Relaxed structures: amorphous SiO2/HfO2 with an oxide layer of 75% La and 25% Be

Each slab has the added oxide between SiO2 below and HfO2 above. Learned potentials melted, quenched and relaxed it. DFT then relaxed only its middle, for up to 12 steps.

A slab (Be2Hf24La6O107Si24), relaxed in r2SCAN:
163
Lattice="10.5 0 0 0 10.5 0 0 0 29" pbc="T T F"
O 0.8 4.905 5.218
O 2.121 7.28 5.202
O 3.674 9.359 5.507
O 4.831 1.484 5.611
O 0.813 2.128 5.563
O 10.127 7.461 5.573
O 3.021 3.514 5.678
Si 0.868 6.426 5.785
O 6.137 9.443 5.842
Si 1.425 3.586 5.966
O 0.05 10.174 5.976
Si 4.831 10.38 6.085
Si 3.241 7.932 6.173
Si 4.372 2.923 6.367
O 5.405 4.219 6.351
O 4.287 6.705 6.358
Si 9.913 8.779 6.526
O 6.742 6.724 6.594
Si 0.687 0.964 6.713
Si 6.857 8.357 6.838
O 8.355 8.876 6.756
Si 5.452 5.758 6.965
O 1.055 6.288 7.404
O 2.126 0.716 7.456
O 1.073 3.748 7.542
O 2.691 8.242 7.691
O 4.603 10.493 7.678
O 10.264 1.556 7.937
O 4.023 2.496 7.91
O 0.096 8.623 7.989
Si 3.498 0.993 8.308
Si 1.317 7.613 8.294
O 6.269 8.581 8.324
O 5.309 5.519 8.571
Si 0.381 2.865 8.696
O 9.505 3.64 9.16
O 1.352 7.228 9.825
O 3.448 0.78 9.902
Si 6.19 8.446 9.918
O 1.293 2.791 10.008
O 7.239 4.495 9.995
Si 5.975 5.442 10.005
O 4.732 8.994 10.281
Si 8.608 3.821 10.478
O 6.374 6.936 10.468
O 7.286 9.279 10.812
Si 3.671 10.016 10.876
O 4.887 4.822 11.03
O 8.182 2.359 11.156
Be 1.6 7.802 11.215
O 2.291 9.322 11.265
O 9.389 4.636 11.613
La 1.107 4.301 11.715
O 2.482 6.535 11.995
O 0.377 8.237 12.219
Si 7.776 9.397 12.338
O 4.209 0.069 12.355
O 8.829 0.133 12.496
Si 8.882 1.801 12.486
Si 4.63 4.301 12.506
O 10.447 2.075 12.622
O 3.319 3.401 12.616
O 4.673 8.009 12.856
La 1.084 0.062 12.999
O 8.402 8.037 12.997
O 5.86 3.403 13.078
Si 3.49 6.917 13.155
O 6.531 9.781 13.334
Si 4.898 9.525 13.395
O 4.497 5.616 13.506
Si 9.983 7.832 13.453
O 8.069 2.331 13.849
Be 3.399 2.576 13.916
O 10.221 6.316 13.953
O 2.413 1.484 14.167
Si 6.526 2.676 14.361
O 2.662 7.481 14.418
O 0.951 4.066 14.602
O 10.327 8.91 14.649
La 6.587 6.218 14.986
O 4.586 9.588 14.954
O 5.932 1.413 15.139
Si 0.129 5.331 15.185
O 3.774 3.228 15.313
O 0.389 1.041 15.611
O 6.587 3.766 15.582
O 7.188 8.066 15.738
Hf 6.463 9.918 15.824
Hf 1.833 2.526 15.884
O 9.207 5.025 15.947
O 8.345 0.129 15.98
O 1.045 6.136 16.33
O 4.594 6.733 16.331
La 8.906 2.497 16.365
Hf 2.58 7.442 16.381
Hf 10.182 9.951 16.419
Hf 4.846 3.119 17.055
O 0.517 3.319 17.153
O 1.334 8.889 17.182
O 3.094 1.64 17.362
O 3.486 4.546 17.676
O 5.989 10.027 17.689
O 6.086 4.651 17.984
O 9.823 0.724 18.088
O 6.441 2.155 18.102
La 10.025 5.354 18.264
Hf 4.901 6.326 18.284
O 3.083 7.284 18.415
O 8.913 3.388 18.642
O 6.411 7.495 18.799
O 9.545 7.635 18.918
Hf 6.415 0.479 19.297
Hf 2.912 1.196 19.313
O 4.204 2.712 19.456
Hf 7.067 3.659 19.514
Hf 2.811 4.258 19.533
Hf 9.97 1.818 19.642
La 1.336 8.212 19.583
O 1.438 2.631 19.654
Hf 7.88 7.789 19.933
O 1.205 0.077 20.019
O 4.534 0.103 20.012
O 1.224 5.508 19.953
O 8.003 5.46 20.035
O 7.936 9.814 19.958
O 4.45 5.373 20.08
O 7.934 1.863 20.203
O 2.848 3.837 21.663
O 6.345 3.839 21.665
O 9.847 3.834 21.667
O 2.847 9.085 21.679
O 6.346 9.087 21.679
O 9.846 9.083 21.677
O 2.848 1.112 21.866
O 6.35 1.112 21.868
O 9.848 1.106 21.871
O 2.847 6.364 21.864
O 6.353 6.364 21.869
O 9.85 6.362 21.864
Hf 1.098 5.249 22.149
Hf 4.598 5.252 22.149
Hf 8.1 5.249 22.152
Hf 1.099 10.497 22.162
Hf 4.598 10.499 22.162
Hf 8.097 10.497 22.164
Hf 2.849 2.588 23.248
Hf 6.349 2.587 23.249
Hf 9.849 2.583 23.251
Hf 2.849 7.83 23.258
Hf 6.35 7.832 23.26
Hf 9.85 7.83 23.258
O 1.101 3.878 23.619
O 4.595 3.88 23.62
O 8.094 3.876 23.622
O 1.099 9.125 23.634
O 4.597 9.125 23.634
O 8.094 9.124 23.636
O 1.099 1.439 23.681
O 4.599 1.44 23.679
O 8.099 1.438 23.684
O 1.098 6.683 23.68
O 4.598 6.685 23.678
O 8.104 6.683 23.682

A slab (Be2Hf24La6O107Si24), relaxed in r2SCAN:
163
Lattice="10.5 0 0 0 10.5 0 0 0 29" pbc="T T F"
O 8.537 1.519 5.268
O 7.627 9.33 5.304
O 7.318 6.586 5.37
O 8.149 4.062 5.543
O 9.685 7.836 5.5
O 0.241 3.421 5.61
O 1.026 5.926 5.774
Si 9.214 2.897 5.927
O 5.529 4.662 5.915
Si 8.112 7.9 5.934
Si 7.677 0.293 5.998
Si 7.079 5.138 6.104
O 2.837 4.144 6.162
O 6.146 0.677 6.432
Si 1.261 4.443 6.412
Si 0.442 7.311 6.352
O 1.574 8.473 6.618
Si 4.309 4.074 6.84
O 4.557 2.524 7.153
O 8.451 0.153 7.416
O 9.367 2.627 7.525
O 7.882 7.853 7.555
O 7.405 5.312 7.696
Si 5.653 1.527 7.751
O 10.353 6.924 7.803
O 3.285 7.091 7.916
O 0.984 4.418 8.031
Si 2.449 8.462 8.002
Si 8.473 1.536 8.285
O 4.376 4.827 8.275
O 3.362 9.729 8.35
O 7.002 2.208 8.354
Si 7.291 6.694 8.544
O 5.745 7.101 8.692
Si 4.351 6.326 8.851
O 5.048 0.877 9.077
Si 0.189 7.477 9.314
O 1.575 8.299 9.332
Si 3.69 0.181 9.57
Si 0.755 4.5 9.622
O 8.852 0.948 9.747
O 2.395 1.201 9.723
O 9.758 8.779 9.715
O 7.932 6.664 10.033
O 0.522 6.074 10.093
O 10.021 3.669 10.206
O 2.197 3.794 10.156
O 3.925 6.212 10.445
Si 8.954 9.962 10.507
O 7.553 9.19 10.836
Si 2.395 2.341 10.873
O 4.015 9.923 10.942
Si 7.905 7.654 11.381
O 9.544 0.116 11.867
O 3.591 1.807 11.862
O 1.223 2.538 12.042
La 9.236 2.576 11.976
Si 3.887 5.673 11.964
O 5.027 4.502 12.198
O 9.277 7.672 12.173
Si 3.515 0.158 12.327
O 6.685 7.182 12.355
O 2.465 5.044 12.496
O 2.057 10.126 12.645
Si 1.548 3.818 13.067
O 4.243 6.835 13.068
O 7.071 3.107 13.293
La 0.098 9.228 13.381
Si 5.822 4.082 13.543
O 0.088 4.226 13.547
O 4.562 10.394 13.51
Si 5.759 7.06 13.66
Be 7.468 1.935 14.324
O 2.27 3.14 14.348
O 8.973 1.733 14.412
O 6.141 5.546 14.364
O 4.952 3.432 14.753
O 5.889 8.19 14.803
O 6.588 0.973 15.133
Be 3.455 3.653 15.101
O 0.895 0.104 15.17
O 9.773 7.868 15.25
Hf 5.21 10.131 15.342
La 0.225 2.502 15.629
La 0.543 6.191 15.687
O 3.402 0.449 16.11
O 9.609 4.525 16.102
Si 2.007 10.013 16.143
O 3.355 4.692 16.177
O 2.465 8.441 16.167
Hf 5.515 4.612 16.542
La 8.043 8.003 16.896
O 7.004 3.342 16.967
O 6.923 5.913 17.239
O 6.255 9.761 17.177
La 7.925 1.058 17.266
O 1.445 10.329 17.65
O 1.828 2.799 17.774
O 4.521 3.071 17.832
Hf 8.537 4.569 17.849
O 1.784 6.209 17.837
O 9.591 6.394 17.826
O 9.28 9.764 17.801
O 9.572 2.705 17.859
O 4.448 6.149 17.891
Hf 3.054 7.867 18.174
Hf 2.968 1.123 18.332
Hf 2.925 4.522 18.295
O 3.921 9.736 18.297
O 6.664 1.068 19.201
O 6.774 8.031 19.189
Hf 5.661 9.722 19.291
O 6.829 4.512 19.402
Hf 0.309 6.405 19.442
O 1.53 8.189 19.354
Hf 0.082 9.847 19.353
Hf 0.341 2.736 19.465
Hf 5.7 2.836 19.498
Hf 5.793 6.31 19.452
O 1.558 1.078 19.723
O 1.472 4.525 19.679
O 9.482 4.582 19.764
O 9.534 1.056 19.923
O 4.251 1.245 19.875
O 4.253 4.539 19.909
O 4.305 7.861 19.859
O 9.615 8.063 19.96
O 0.177 2.801 21.543
O 5.425 2.806 21.523
O 0.176 6.306 21.546
O 5.423 6.31 21.525
O 0.177 9.808 21.545
O 5.422 9.817 21.521
O 2.896 2.808 21.727
O 8.15 2.803 21.731
O 2.893 6.31 21.723
O 8.15 6.307 21.733
O 2.893 9.809 21.725
O 8.149 9.806 21.729
Hf 4.013 1.059 22.006
Hf 9.268 1.055 22.026
Hf 4.011 4.559 22.006
Hf 9.265 4.555 22.028
Hf 4.01 8.061 22.004
Hf 9.266 8.057 22.028
Hf 1.432 2.805 23.125
Hf 6.673 2.804 23.112
Hf 1.432 6.307 23.126
Hf 6.673 6.308 23.112
Hf 1.432 9.807 23.126
Hf 6.673 9.808 23.11
O 0.137 1.059 23.503
O 2.581 1.056 23.543
O 5.38 1.064 23.482
O 7.823 1.054 23.544
O 0.135 4.556 23.502
O 2.579 4.559 23.541
O 5.38 4.561 23.479
O 7.819 4.554 23.543
O 0.136 8.058 23.503
O 2.58 8.057 23.542
O 5.38 8.066 23.475
O 7.82 8.058 23.545

A slab (Be2Hf24La6O107Si24), relaxed in r2SCAN:
163
Lattice="10.5 0 0 0 10.5 0 0 0 29" pbc="T T F"
O 0.289 7.352 5.258
O 8.168 8.371 5.257
O 7.539 0.433 5.417
O 5.524 9.154 5.388
O 8.546 5.795 5.466
O 2.95 8.216 5.463
O 7.878 3.098 5.792
Si 9.219 7.242 5.791
Si 7.068 9.426 5.859
O 3.415 0.221 6.119
Si 4.06 9.236 6.118
O 9.895 1.526 6.186
O 10.325 4.081 6.163
Si 1.636 7.568 6.185
Si 8.265 1.59 6.294
O 1.94 2.366 6.312
Si 8.732 4.411 6.285
Si 0.412 2.685 6.728
O 2.099 6.208 6.958
Si 2.875 1.327 7.163
O 9.375 7.399 7.409
O 1.203 8.597 7.375
O 7.112 9.356 7.49
O 4.313 8.902 7.669
O 4.19 2.051 7.809
O 8.316 4.594 7.829
O 7.849 1.303 7.873
O 9.588 9.929 8.122
Si 10.303 8.498 8.172
O 1.874 0.763 8.353
O 0.317 2.795 8.357
O 5.764 4.244 8.358
O 3.12 4.274 8.383
Si 2.657 5.803 8.432
Si 8.041 10.284 8.458
Si 4.426 3.384 8.711
O 3.954 6.67 8.888
Si 7.253 4.439 9.019
Si 4.122 8.269 9.122
Si 0.898 1.638 9.383
O 1.555 6.157 9.561
O 0.071 8.221 9.762
O 2.709 8.622 9.853
O 7.682 10.007 9.988
O 7.747 3.341 10.142
O 7.26 5.659 10.138
O 5.342 8.67 10.083
O 10.497 0.704 10.316
O 4.336 3.121 10.34
Si 1.518 7.605 10.299
O 1.751 2.557 10.408
Si 6.35 9.662 10.913
Si 2.938 3.176 11.235
Si 7.796 4.556 11.32
O 5.7 0.495 11.449
O 2.7 4.623 11.852
O 1.402 7.603 11.872
La 10.077 9.641 11.926
O 9.206 4.884 11.968
O 7.087 8.764 12.07
O 6.571 4.253 12.336
O 3.252 2.12 12.49
La 4.644 5.854 12.648
O 1.547 0.028 13.015
La 5.658 2.159 13.042
La 0.506 5.626 13.181
O 4.917 8.153 13.51
Si 2.332 1.31 13.606
Si 6.453 8.698 13.625
O 10.221 8.048 13.703
O 1.195 2.4 14.076
O 6.637 10.266 14.094
O 2.583 6.374 14.245
La 2.396 8.606 14.349
O 4.727 4.596 14.369
O 7.357 7.619 14.411
O 9.174 1.559 14.65
O 3.375 0.845 14.759
Si 0.093 2.041 15.24
O 9.575 5.701 15.201
O 5.753 1.808 15.339
Hf 9.157 7.684 15.376
Hf 7.507 0.847 15.621
Be 4.484 1.135 15.89
O 8.226 9.487 16.022
O 0.065 3.417 16.122
Be 9.214 4.453 16.106
La 4.024 5.781 16.107
O 0.52 8.728 16.129
O 0.724 0.87 16.153
O 7.94 3.511 16.306
O 3.605 8.139 16.31
Si 0.587 10.014 17.066
O 4.498 0.601 17.383
O 8.899 7.457 17.474
O 7.086 0.636 17.562
O 2.078 5.546 17.627
O 6.021 5.702 17.737
O 9.38 4.873 17.886
Hf 3.997 9.187 17.91
O 1.995 10.082 17.931
Hf 0.785 4.019 17.994
Hf 7.852 9.153 18.033
O 9.738 10.275 17.985
Hf 7.298 4.06 18.063
O 5.924 8.559 18.079
O 2.693 3.005 18.18
O 5.43 3.119 18.207
O 0.419 2.286 18.938
Si 4.038 3.446 19.007
Hf 5.888 1.179 19.186
O 3.9 7.503 19.194
O 7.712 2.444 19.305
Hf 9.339 6.496 19.258
O 0.547 7.572 19.343
Hf 2.287 1.078 19.407
Hf 2.151 6.511 19.415
Hf 5.966 6.809 19.372
Hf 9.348 1.139 19.478
O 3.987 4.892 19.739
O 7.75 7.752 19.655
O 0.657 4.993 19.82
O 7.543 5.23 19.81
O 4.047 10.267 19.784
O 7.597 10.382 19.829
O 0.628 0.081 20.026
O 4.095 2.201 20.02
O 2.341 1 21.495
O 5.837 0.997 21.494
O 9.34 0.995 21.494
O 2.333 6.248 21.489
O 5.84 6.245 21.491
O 9.342 6.245 21.491
O 2.338 3.722 21.685
O 5.84 3.72 21.685
O 9.34 3.717 21.681
O 2.34 8.974 21.686
O 5.839 8.97 21.683
O 9.34 8.969 21.682
Hf 0.588 4.839 21.973
Hf 4.089 4.837 21.973
Hf 7.591 4.837 21.974
Hf 0.59 10.09 21.977
Hf 4.09 10.09 21.977
Hf 7.59 10.087 21.976
Hf 2.339 2.254 23.078
Hf 5.839 2.252 23.076
Hf 9.339 2.253 23.076
Hf 2.338 7.502 23.074
Hf 5.839 7.503 23.073
Hf 9.34 7.502 23.074
O 0.59 0.962 23.449
O 4.09 0.963 23.45
O 7.589 0.961 23.445
O 0.589 6.211 23.447
O 4.085 6.212 23.441
O 7.591 6.211 23.444
O 0.587 3.404 23.503
O 4.089 3.404 23.503
O 7.591 3.403 23.504
O 0.588 8.653 23.503
O 4.09 8.652 23.503
O 7.588 8.652 23.502

A slab (Be2Hf24La6O107Si24), relaxed in r2SCAN:
163
Lattice="10.5 0 0 0 10.5 0 0 0 29" pbc="T T F"
O 8.62 4.161 5.141
O 5.714 4.137 5.334
O 0.747 5.16 5.299
O 2.702 7.331 5.427
O 5.277 7.773 5.613
O 3.892 2.138 5.761
Si 7.195 4.681 5.812
O 7.341 6.293 5.75
O 3.81 9.864 5.939
Si 10.064 4.243 5.961
O 3.202 4.806 6.05
Si 2.022 5.938 6.016
Si 4.367 3.67 6.184
Si 3.845 8.242 6.181
O 0.061 2.708 6.31
O 7.486 8.92 6.399
Si 6.628 7.547 6.467
O 9.301 0.423 6.58
Si 3.911 0.792 6.719
Si 8.727 9.537 7.231
O 7.202 4.192 7.35
O 9.757 8.275 7.313
Si 9.943 1.676 7.434
O 9.688 4.899 7.412
O 1.394 6.51 7.399
O 2.667 0.768 7.73
O 5.21 1.019 7.715
O 4.679 3.568 7.773
O 3.847 7.892 7.785
O 6.277 7.185 8.034
Si 0.535 7.675 8.119
Si 8.517 4.153 8.269
O 8.979 2.593 8.386
O 1.433 8.998 8.363
O 0.371 0.977 8.566
Si 5.148 2.332 8.702
O 8.257 10.079 8.681
Si 1.675 0.043 8.767
Si 4.896 7.31 8.892
O 4.201 6.026 9.543
O 6.44 2.897 9.592
O 8.423 4.926 9.643
O 0.293 7.025 9.649
O 4.138 1.92 9.896
O 5.045 8.488 9.962
O 1.976 0.191 10.317
Si 8.331 9.882 10.307
O 8.668 8.277 10.474
La 2.42 5.485 10.716
O 0.185 3.893 10.808
O 9.36 0.335 11.027
Si 9.219 4.493 11.002
Si 9.842 7.346 10.975
O 6.872 9.969 11.039
Si 6.603 3.469 11.132
Si 5.744 8.863 11.346
O 6.201 5.023 11.379
La 0.651 1.618 11.497
Si 4.003 2.336 11.46
O 2.877 3.476 11.465
O 8.165 3.4 11.642
O 9.394 5.959 11.686
O 5.512 2.638 12.012
O 6.238 7.511 12.101
O 0.244 8.039 12.143
O 4.623 9.469 12.303
O 3.369 1.245 12.474
O 3.966 5.936 12.548
Si 5.624 6.053 12.485
Si 3.893 10.454 13.304
Si 10.412 8.202 13.742
O 2.496 9.777 13.827
O 0.843 2.167 13.964
O 5.966 5.767 14.055
O 9.12 7.32 14.168
O 10.271 9.71 14.222
Be 2.633 8.33 14.338
O 4.823 0.356 14.54
O 1.262 7.556 14.486
Hf 3.929 5.606 14.712
O 3.897 7.684 14.715
O 8.689 4.649 14.882
Hf 1.077 0.571 14.966
O 4.223 3.603 15.005
Si 8.917 6.189 15.348
Be 1.153 6.512 15.656
Hf 4.469 1.837 15.876
O 2.289 5.559 15.92
La 5.984 8.095 15.877
La 10.37 3.506 16.107
O 6.343 2.015 16.219
O 10.314 6.127 16.165
O 2.655 0.75 16.26
La 6.601 4.287 16.259
O 7.708 6.578 16.322
O 10.423 1.204 16.383
O 4.782 5.913 16.545
O 7.38 9.458 17.015
O 1.411 9.01 17.735
O 4.647 9.007 17.729
O 4.585 3.621 17.788
O 1.508 3.899 17.767
Hf 3.204 5.099 17.846
O 4.601 1.054 17.878
O 8.454 4.183 17.872
La 9.607 10.069 17.858
O 8.107 1.233 18.076
Hf 2.975 10.256 18.133
Hf 6.413 0.229 18.231
O 3.127 6.755 18.966
O 6.561 6.822 19.023
O 10.056 6.807 19.107
O 10.188 1.701 19.239
O 2.654 1.477 19.31
Hf 8.305 5.779 19.265
Hf 8.299 2.701 19.435
Hf 4.48 2.521 19.458
Hf 1.145 2.926 19.503
Hf 1.147 7.923 19.49
Hf 4.967 7.928 19.463
O 6.352 1.817 19.647
O 6.281 9.499 19.836
O 3.102 4.09 19.871
O 3.096 9.247 19.903
O 10.371 9.384 19.931
O 9.951 4.189 19.974
O 6.986 4.329 19.959
O 1.342 2.916 21.553
O 4.841 2.921 21.551
O 8.349 2.916 21.553
O 1.345 8.165 21.561
O 4.844 8.17 21.559
O 8.353 8.165 21.562
O 4.845 5.448 21.746
O 1.341 0.193 21.756
O 4.843 0.195 21.751
O 8.345 0.191 21.755
O 1.344 5.444 21.754
O 8.346 5.444 21.751
Hf 3.095 4.333 22.035
Hf 6.594 4.334 22.034
Hf 10.095 4.331 22.039
Hf 3.091 9.582 22.044
Hf 6.593 9.582 22.043
Hf 10.095 9.579 22.047
Hf 1.342 1.671 23.141
Hf 4.842 1.671 23.135
Hf 8.343 1.668 23.139
Hf 1.345 6.916 23.145
Hf 4.846 6.917 23.141
Hf 8.348 6.915 23.144
O 3.091 2.966 23.51
O 6.591 2.965 23.505
O 10.092 2.964 23.515
O 3.093 8.213 23.517
O 6.596 8.213 23.515
O 10.098 8.211 23.524
O 3.093 0.525 23.566
O 6.591 0.524 23.564
O 10.091 0.523 23.569
O 3.098 5.771 23.563
O 6.595 5.771 23.562
O 10.094 5.769 23.567

A slab (Be2Hf24La6O107Si24), relaxed in r2SCAN:
163
Lattice="10.5 0 0 0 10.5 0 0 0 29" pbc="T T F"
O 6.755 5.609 5.339
O 3.919 6.022 5.329
O 9.316 6.219 5.346
O 10.026 8.776 5.345
O 8.464 3.611 5.513
O 1.366 6.71 5.512
O 8.96 0.891 5.728
Si 8.218 5.173 5.912
Si 10.4 7.28 5.913
O 2.693 2.35 6.026
Si 5.292 5.45 6.013
O 5.055 3.831 6.08
O 0.951 0.298 6.193
Si 9.948 10.167 6.196
Si 8.991 2.382 6.432
Si 2.692 6.386 6.363
O 4.995 1.237 6.72
Si 4.161 2.634 6.698
O 0.071 2.704 6.705
Si 1.38 1.749 6.791
O 3.12 7.67 7.257
O 5.299 9.043 7.332
O 5.401 6.365 7.379
O 2.547 5.173 7.457
O 8.339 5.241 7.531
O 10.437 7.407 7.544
O 9.418 9.768 7.694
Si 5.199 0.071 7.846
O 8.08 2.36 7.786
Si 4.609 7.704 7.915
O 3.86 3.095 8.22
O 1.715 1.569 8.355
Si 9.597 8.398 8.544
O 6.625 0.3 8.554
O 3.906 0.121 8.825
Si 3.162 4.442 8.784
O 8.208 7.57 8.813
Si 8.342 5.941 8.972
Si 7.381 1.647 9.074
Si 2.714 0.994 9.512
O 4.87 7.602 9.519
O 1.761 4.294 9.648
O 4.282 5.121 9.711
O 6.104 2.44 9.776
O 9.642 5.315 9.773
O 6.956 5.651 9.838
O 0 8.715 9.812
O 8.571 1.411 10.06
Si 5.421 6.161 10.18
O 1.952 10.428 10.45
O 3.45 2.094 10.482
Si 0.492 4.742 10.568
Si 5.022 2.134 10.968
Si 0.656 9.612 11.004
Be 8.948 0.941 11.392
O 0.058 3.469 11.525
O 1.052 5.919 11.543
O 10.117 0.055 11.714
O 5.428 6.508 11.733
O 5.258 0.75 11.797
O 9.362 7.27 12.027
O 1.287 8.495 12.042
O 5.338 3.25 12.156
La 4.796 8.857 12.219
O 7.149 8.939 12.186
Si 0.4 7.144 12.412
O 7.847 1.056 12.553
La 7.591 6.266 12.769
Si 10.343 3.427 13.156
Si 7.641 10.063 13.181
Hf 6.158 2.001 13.51
O 9.15 4.476 13.531
O 10.01 1.948 13.803
O 1.162 3.96 13.94
O 0.556 6.987 14.02
O 3.612 9.635 14.007
O 6.348 7.552 14.242
O 8.955 9.821 14.152
O 6.415 10.435 14.279
O 3.783 6.894 14.37
O 4.523 1.914 14.655
Si 9.82 0.646 14.766
La 3.226 4.117 14.863
O 7.073 2.89 14.997
O 0.741 0.036 15.205
Si 5.118 7.181 15.224
La 2.046 8.312 15.255
Hf 4.518 0.063 15.481
La 10.196 5.316 15.586
O 8.239 6.605 15.998
O 8.845 0.97 16.056
O 2.045 5.711 16.097
O 5.431 5.868 16.138
O 5.065 8.574 16.145
O 2.195 2.362 16.181
Be 1.672 0.734 16.311
La 7.597 8.932 16.327
O 2.962 10.327 16.61
Hf 7.485 2.321 16.842
O 8.556 4.06 17.092
O 5.981 0.717 17.198
Hf 7.135 5.62 17.336
O 0.34 7.274 17.424
O 6.053 3.74 17.598
O 0.839 0.849 17.707
O 0.54 4.193 17.758
O 6.697 7.496 17.995
Hf 1.851 2.63 18.085
Hf 1.894 6.028 18.053
O 3.301 7.394 18.307
O 3.095 4.389 18.382
O 8.843 9.332 18.365
O 8.658 2.063 18.694
O 3.583 1.969 18.925
Hf 9.976 0.421 19.049
Hf 5.044 0.653 19.013
O 8.6 5.796 18.979
Hf 4.821 3.81 19.142
Hf 9.545 3.938 19.053
Hf 5.05 7.514 19.098
Hf 9.793 7.593 19.096
O 5.664 5.636 19.57
O 5.627 9.344 19.633
O 6.026 2.182 19.689
O 0.528 2.37 19.687
O 0.654 5.928 19.684
O 0.496 9.21 19.697
O 4.624 0.505 21.278
O 9.874 0.51 21.276
O 4.628 4.006 21.278
O 9.877 4.011 21.277
O 4.63 7.511 21.281
O 9.881 7.503 21.279
O 1.899 0.505 21.471
O 7.148 0.506 21.475
O 1.903 4.006 21.474
O 7.152 4.007 21.472
O 1.908 7.505 21.472
O 7.155 7.504 21.474
Hf 0.785 2.256 21.759
Hf 6.034 2.256 21.762
Hf 0.787 5.756 21.762
Hf 6.038 5.755 21.762
Hf 0.787 9.254 21.758
Hf 6.036 9.254 21.763
Hf 3.37 0.504 22.86
Hf 8.619 0.506 22.86
Hf 3.37 4.003 22.862
Hf 8.622 4.006 22.861
Hf 3.373 7.504 22.863
Hf 8.624 7.504 22.862
O 4.662 2.255 23.23
O 9.912 2.258 23.228
O 4.665 5.753 23.231
O 9.916 5.755 23.234
O 4.665 9.256 23.236
O 9.914 9.257 23.226
O 2.221 2.253 23.288
O 7.471 2.257 23.289
O 2.224 5.755 23.292
O 7.475 5.755 23.291
O 2.223 9.253 23.288
O 7.474 9.254 23.289

A slab (Be2Hf24La6O107Si24), relaxed in r2SCAN:
163
Lattice="10.5 0 0 0 10.5 0 0 0 29" pbc="T T F"
O 10.09 9.16 5.292
O 9.346 1.275 5.376
O 10.116 6.56 5.362
O 9.196 4.045 5.508
O 2.081 8.043 5.601
Si 0.441 7.893 5.873
O 7.469 5.895 6.042
Si 9.2 10.285 6.068
Si 9.087 5.543 6.153
O 4.703 9.292 6.192
O 7.614 9.796 6.164
Si 9.341 2.633 6.297
O 4.55 5.86 6.349
O 5.853 1.203 6.358
Si 3.198 8.731 6.674
Si 6.062 10.117 6.704
O 5.995 3.833 6.819
Si 6.083 5.442 6.815
O 0.166 2.857 7.199
Si 6.465 2.39 7.301
O 8.076 2.392 7.277
O 2.293 9.936 7.268
Si 3.392 6.002 7.55
O 0.282 7.858 7.515
O 10.027 10.475 7.473
O 1.754 5.787 7.616
O 9.614 5.577 7.73
O 3.493 7.612 7.826
Si 1.002 10.329 8.168
O 6.267 6.156 8.258
Si 0.398 6.431 8.325
O 6.15 9.936 8.32
O 3.85 4.76 8.52
O 1.461 1.271 8.749
Si 0.568 2.601 8.741
O 6.029 2.026 8.819
Si 6.187 0.541 9.531
O 9.628 2.34 9.478
O 1.303 3.717 9.581
O 0.777 9.488 9.559
Si 6.882 5.797 9.73
O 0.208 6.524 9.916
Si 4.382 4.262 9.973
O 8.394 5.279 10.034
O 7.723 0.549 10.1
O 5.983 4.518 10.133
O 3.916 2.802 10.396
Si 8.876 1.549 10.617
O 6.715 7.161 10.613
O 5.082 0.154 10.673
Si 9.652 5.787 10.947
Si 0.873 10.047 11.062
O 3.82 5.195 11.242
O 2.412 0.124 11.288
O 10.192 0.732 11.365
La 2.027 2.846 11.512
O 8.098 2.607 11.596
O 10.432 4.754 11.913
Si 7.513 7.716 11.926
Si 3.985 10.335 11.865
O 8.922 6.862 11.992
O 7.79 9.285 12.033
O 0.673 8.892 12.142
O 4.253 8.764 12.357
Si 7.106 2.998 12.846
Si 4.257 4.806 12.775
O 5.759 4.017 12.902
O 3.996 0.814 13.125
O 6.491 7.434 13.197
O 6.637 1.521 13.371
O 3.123 3.854 13.383
Si 4.911 7.777 13.492
O 4.344 6.225 13.607
Hf 7.976 10.472 13.653
Si 0.623 8.721 13.757
O 8.084 3.731 13.912
La 10.366 5.209 14.192
O 1.13 7.251 14.175
O 9.537 9.046 14.153
O 9.164 1.288 14.549
O 1.498 9.824 14.574
O 8.576 6.274 14.837
O 4.655 8.431 14.966
Be 8.454 2.652 15.098
O 7.092 9.59 15.119
La 4.718 1.481 15.172
La 6.667 5.102 15.618
Hf 8.553 8.046 15.696
La 0.73 1.247 15.775
O 9.759 3.347 15.838
O 6.94 2.668 15.933
O 2.776 2.535 16.068
La 2.487 8.271 16.322
O 6.822 7.281 16.431
O 10.339 7.691 16.472
Hf 5.724 8.914 16.761
O 4.034 10.278 16.929
O 4.529 5.03 17.35
O 6.415 0.354 17.414
Be 6.612 2.067 17.36
O 8.155 5.004 17.488
O 1.148 10.008 17.506
O 1.133 4.425 17.642
O 8.497 9.219 17.582
Hf 3.185 3.559 17.745
O 4.372 7.759 17.738
O 5.026 2.356 17.837
Hf 9.517 3.493 17.834
O 0.159 1.846 18.027
O 7.972 2.134 18.334
Hf 10.356 8.537 18.259
O 1.632 7.412 18.401
Hf 4.508 0.613 18.837
Hf 7.933 0.22 18.913
O 2.832 1.996 19.024
Hf 4.791 6.174 19.037
O 6.477 7.327 19.107
Hf 1.298 0.699 19.203
Hf 1.012 5.73 19.163
Hf 7.894 6.029 19.209
O 9.72 7.009 19.328
O 2.926 4.943 19.539
O 9.793 4.498 19.614
O 6.272 4.822 19.636
O 2.899 10.004 19.616
O 9.892 10.098 19.616
O 6.191 10.127 19.681
O 1.065 0.685 21.269
O 4.577 0.68 21.273
O 8.077 0.684 21.271
O 1.06 5.933 21.266
O 4.576 5.93 21.268
O 8.064 5.935 21.269
O 1.065 3.409 21.46
O 4.568 3.404 21.458
O 8.066 3.408 21.462
O 1.071 8.659 21.456
O 4.573 8.656 21.461
O 8.072 8.658 21.466
Hf 2.817 4.523 21.747
Hf 6.317 4.527 21.752
Hf 9.815 4.527 21.75
Hf 2.822 9.775 21.753
Hf 6.324 9.775 21.755
Hf 9.821 9.779 21.753
Hf 1.068 7.193 22.846
Hf 4.571 7.189 22.85
Hf 1.066 1.942 22.851
Hf 4.569 1.942 22.852
Hf 8.069 1.942 22.852
Hf 8.07 7.19 22.854
O 2.819 0.65 23.22
O 6.325 0.651 23.224
O 9.822 0.651 23.227
O 2.818 5.9 23.212
O 6.319 5.9 23.226
O 9.815 5.901 23.222
O 2.818 3.091 23.277
O 6.315 3.093 23.281
O 9.816 3.094 23.279
O 2.819 8.34 23.278
O 6.319 8.341 23.283
O 9.824 8.342 23.279
